Relaxed structures: R-3m RbErS2(0001) on Cmcm Ta3N5(001)

6 cells of RbErS2(0001) on 4 of Ta3N5(001), with [11-20] along [100]; the film is strained by −1.4% and −3.1% in the plane and +1.6% along its normal. The learned potential PET-MAD placed the film on the substrate, for up to three pairs of terminations. DFT then relaxed up to 6 Å on each side of the interface, with the rest of the substrate held and the rest of the film rigid, and the same atoms of each slab alone.

The interface (18 Er, 100 N, 18 Rb, 36 S and 60 Ta atoms), relaxed in r2SCAN+rVV10:
232
Lattice="3.874 0 0 0 20.4808 0 0 0 64" pbc="T T F"
N 1.934 2.02 6.986
N 3.871 7.14 6.986
N 1.934 12.26 6.986
N 3.871 17.38 6.986
Ta 3.871 1.461 7.252
Ta 1.934 6.581 7.252
Ta 3.871 11.702 7.252
Ta 1.934 16.822 7.252
N 1.935 4.817 7.709
N 3.872 9.937 7.709
N 1.935 15.057 7.709
N 3.872 20.177 7.709
Ta 1.936 3.241 8.812
Ta 3.873 8.361 8.812
Ta 1.936 13.481 8.812
Ta 3.873 18.601 8.812
N 3.873 2.507 8.921
N 1.936 7.627 8.921
N 3.873 12.748 8.921
N 1.936 17.868 8.921
N 1.939 4.658 10.319
N 0.002 9.778 10.319
N 1.939 14.898 10.319
N 0.002 20.018 10.319
N 1.937 1.987 10.723
N 3.873 7.107 10.723
N 1.937 12.227 10.723
N 3.873 17.347 10.723
Ta 0.002 1.381 10.921
Ta 1.94 6.501 10.921
Ta 0.002 11.621 10.921
Ta 1.94 16.741 10.921
Ta 1.937 3.752 12.133
Ta 0 8.872 12.133
Ta 1.937 13.992 12.133
Ta 0 19.112 12.133
N 0 3.158 12.273
N 1.937 8.278 12.273
N 0 13.398 12.273
N 1.937 18.518 12.273
N 0 0.482 12.741
N 1.937 5.602 12.741
N 0 10.722 12.741
N 1.937 15.842 12.741
Ta 0 2.016 14.085
N 1.937 2.694 14.085
Ta 1.937 7.136 14.085
N 0 7.814 14.085
Ta 0 12.257 14.085
N 1.937 12.934 14.085
Ta 1.937 17.377 14.085
N 0 18.054 14.085
N 0 0.482 15.429
N 1.937 5.602 15.429
N 0 10.722 15.429
N 1.937 15.842 15.429
N 0 3.158 15.896
N 1.937 8.278 15.896
N 0 13.398 15.896
N 1.937 18.518 15.896
Ta 1.937 3.752 16.036
Ta 0 8.872 16.036
Ta 1.937 13.992 16.036
Ta 0 19.112 16.036
Ta 0 1.369 17.269
Ta 1.937 6.489 17.269
Ta 0 11.609 17.269
Ta 1.937 16.729 17.269
N 1.937 1.963 17.409
N 0 7.083 17.409
N 1.937 12.203 17.409
N 0 17.323 17.409
N 1.937 4.639 17.877
N 0 9.759 17.877
N 1.937 14.879 17.877
N 0 19.999 17.877
N 0 2.426 19.221
Ta 1.937 3.104 19.221
N 1.937 7.547 19.221
Ta 0 8.224 19.221
N 0 12.667 19.221
Ta 1.937 13.344 19.221
N 1.937 17.787 19.221
Ta 0 18.464 19.221
N 1.937 4.639 20.565
N 0 9.759 20.565
N 1.937 14.879 20.565
N 0 19.999 20.565
N 1.937 1.963 21.032
N 0 7.083 21.032
N 1.937 12.203 21.032
N 0 17.323 21.032
Ta 0 1.369 21.172
Ta 1.937 6.489 21.172
Ta 0 11.609 21.172
Ta 1.937 16.729 21.172
Ta 1.937 3.752 22.405
Ta 0 8.872 22.405
Ta 1.937 13.992 22.405
Ta 0 19.112 22.405
N 0 3.158 22.545
N 1.937 8.278 22.545
N 0 13.398 22.545
N 1.937 18.518 22.545
N 0 0.482 23.013
N 1.937 5.602 23.013
N 0 10.722 23.013
N 1.937 15.842 23.013
Ta 0 2.016 24.357
N 1.937 2.694 24.357
Ta 1.937 7.136 24.357
N 0 7.814 24.357
Ta 0 12.257 24.357
N 1.937 12.934 24.357
Ta 1.937 17.377 24.357
N 0 18.054 24.357
N 0 0.482 25.701
N 1.937 5.602 25.701
N 0 10.722 25.701
N 1.937 15.842 25.701
N 0 3.158 26.168
N 1.937 8.278 26.168
N 0 13.398 26.168
N 1.937 18.518 26.168
Ta 1.937 3.752 26.308
Ta 0 8.872 26.308
Ta 1.937 13.992 26.308
Ta 0 19.112 26.308
Ta 0 1.401 27.513
Ta 1.937 6.522 27.514
Ta 0 11.636 27.504
Ta 1.937 16.758 27.503
N 1.937 1.982 27.732
N 0 7.099 27.726
N 1.937 12.215 27.703
N 0 17.34 27.715
N 1.938 4.659 28.137
N 0 9.778 28.129
N 1.938 14.898 28.114
N 0 20.021 28.125
N 1.937 7.634 29.547
N 0.001 12.743 29.503
N 1.937 17.87 29.523
N 0.001 2.511 29.566
Ta 1.938 3.297 29.631
Ta 0 8.416 29.631
Ta 1.938 13.505 29.583
Ta 3.874 18.64 29.603
N 1.937 4.798 30.839
N 0.001 9.925 30.824
N 1.936 15.016 30.757
N 0.001 20.144 30.794
Ta 0.001 1.451 31.226
Ta 1.937 6.608 31.22
Ta 0.001 11.738 31.179
Ta 1.936 16.798 31.167
N 1.938 12.236 31.443
N 1.938 1.992 31.497
N 3.874 7.133 31.46
N 3.873 17.332 31.451
Rb 1.996 3.861 34.193
Rb 1.989 10.506 34.284
Rb 2.004 17.747 34.369
S 0.06 2.727 36.37
S 1.996 6.16 36.355
S 0.057 9.53 36.435
S 1.997 12.936 36.38
S 0.062 16.418 36.399
S 1.998 19.83 36.468
Er 0.059 5.02 37.848
Er 1.998 15.207 37.838
Er 1.997 1.6 37.888
Er 1.995 8.382 37.899
Er 0.06 11.837 37.887
Er 0.061 18.672 37.948
S 0.06 0.474 39.413
S 1.996 3.873 39.371
S 0.059 7.251 39.398
S 1.997 10.665 39.398
S 0.061 14.103 39.376
S 1.998 17.48 39.407
Rb 0.06 2.697 41.749
Rb 1.997 6.111 41.749
Rb 0.06 9.524 41.749
Rb 1.997 12.938 41.749
Rb 0.06 16.351 41.749
Rb 1.997 19.765 41.749
S 1.996 1.565 44.112
S 0.059 4.978 44.112
S 1.996 8.392 44.112
S 0.059 11.805 44.112
S 1.996 15.219 44.112
S 0.059 18.632 44.112
Er 0.06 0.422 45.614
Er 1.997 3.836 45.614
Er 0.06 7.249 45.614
Er 1.997 10.663 45.614
Er 0.06 14.076 45.614
Er 1.997 17.49 45.614
S 0.06 2.692 47.115
S 1.997 6.105 47.115
S 0.06 9.519 47.115
S 1.997 12.932 47.115
S 0.06 16.346 47.115
S 1.997 19.759 47.115
Rb 1.997 1.56 49.476
Rb 0.06 4.973 49.476
Rb 1.997 8.386 49.476
Rb 0.06 11.8 49.476
Rb 1.997 15.213 49.476
Rb 0.06 18.627 49.476
S 0.058 0.398 51.807
S 1.996 3.833 51.81
S 0.058 7.225 51.807
S 1.996 10.66 51.81
S 0.058 14.052 51.807
S 1.996 17.487 51.81
Er 0.058 2.658 53.337
Er 0.058 9.485 53.337
Er 0.058 16.311 53.337
Er 1.995 6.102 53.36
Er 1.995 12.929 53.36
Er 1.995 19.756 53.36
S 1.998 1.525 54.865
S 0.059 4.946 54.877
S 1.998 8.351 54.865
S 0.059 11.773 54.877
S 1.998 15.178 54.865
S 0.059 18.6 54.877
Rb 1.997 3.772 56.959
Rb 1.997 10.599 56.959
Rb 1.997 17.426 56.959

The strained slab of R-3m RbErS2(0001) alone (18 Er, 18 Rb and 36 S atoms), relaxed in r2SCAN+rVV10:
72
Lattice="3.874 0 0 0 20.4808 0 0 0 35.84" pbc="T T F"
Rb 2 3.912 6.667
Rb 2 10.738 6.667
Rb 2 17.566 6.667
S 0.063 2.739 8.701
S 2 6.165 8.705
S 0.063 9.566 8.701
S 2 12.992 8.705
S 0.063 16.393 8.701
S 2 19.819 8.705
Er 2 1.577 10.191
Er 0.063 5.03 10.21
Er 2 8.405 10.191
Er 0.063 11.857 10.209
Er 2 15.231 10.19
Er 0.063 18.684 10.209
S 0.063 0.461 11.7
S 2 3.855 11.694
S 0.063 7.288 11.7
S 2 10.682 11.694
S 0.063 14.115 11.7
S 2 17.509 11.694
Rb 0.063 2.708 14.059
Rb 2 6.122 14.059
Rb 0.063 9.535 14.059
Rb 2 12.948 14.059
Rb 0.063 16.362 14.059
Rb 2 19.775 14.059
S 1.999 1.575 16.422
S 0.062 4.989 16.422
S 1.999 8.402 16.422
S 0.062 11.816 16.422
S 1.999 15.229 16.422
S 0.062 18.643 16.422
Er 0.063 0.433 17.924
Er 2 3.846 17.924
Er 0.063 7.26 17.924
Er 2 10.673 17.924
Er 0.063 14.087 17.924
Er 2 17.5 17.924
S 0.063 2.703 19.425
S 2 6.116 19.425
S 0.063 9.53 19.425
S 2 12.943 19.425
S 0.063 16.357 19.425
S 2 19.77 19.425
Rb 2 1.57 21.786
Rb 0.063 4.984 21.786
Rb 2 8.397 21.786
Rb 0.063 11.811 21.786
Rb 2 15.224 21.786
Rb 0.063 18.637 21.786
S 0.061 0.409 24.117
S 1.998 3.844 24.12
S 0.061 7.236 24.117
S 1.998 10.671 24.12
S 0.061 14.063 24.117
S 1.998 17.497 24.12
Er 0.06 2.668 25.647
Er 0.06 9.495 25.647
Er 0.06 16.322 25.647
Er 1.998 6.113 25.67
Er 1.998 12.94 25.67
Er 1.998 19.767 25.67
S 2.001 1.535 27.175
S 0.062 4.957 27.186
S 2.001 8.362 27.175
S 0.062 11.783 27.186
S 2.001 15.189 27.175
S 0.062 18.61 27.186
Rb 2 3.782 29.269
Rb 2 10.609 29.269
Rb 2 17.436 29.269
